Relaxed crystal structures

Y3Co3Si7 (Amm2), relaxed in r2SCAN:
{"group": "Amm2", "cell": {"a": 4.023, "b": 3.981, "c": 25.696}, "sites": [["Y", "2a", 0, 0, 0], ["Y", "2a", 0, 0, 0.3686], ["Y", "2b", 0.5, 0, 0.6833], ["Co", "2a", 0, 0, 0.1323], ["Co", "2b", 0.5, 0, 0.5453], ["Co", "2b", 0.5, 0, 0.8165], ["Si", "2a", 0, 0, 0.2156], ["Si", "2a", 0, 0, 0.5895], ["Si", "2a", 0, 0, 0.7774], ["Si", "2b", 0.5, 0, 0.0897], ["Si", "2b", 0.5, 0, 0.2771], ["Si", "2b", 0.5, 0, 0.4594], ["Si", "2b", 0.5, 0, 0.9046]]}

Y3Ni6Cu2 (Im-3m), relaxed in r2SCAN:
{"group": "Im-3m", "cell": {"a": 8.761}, "sites": [["Y", "12e", 0.2942, 0, 0], ["Ni", "24h", 0, 0.3371, 0.3371], ["Cu", "8c", 0.25, 0.25, 0.25]]}
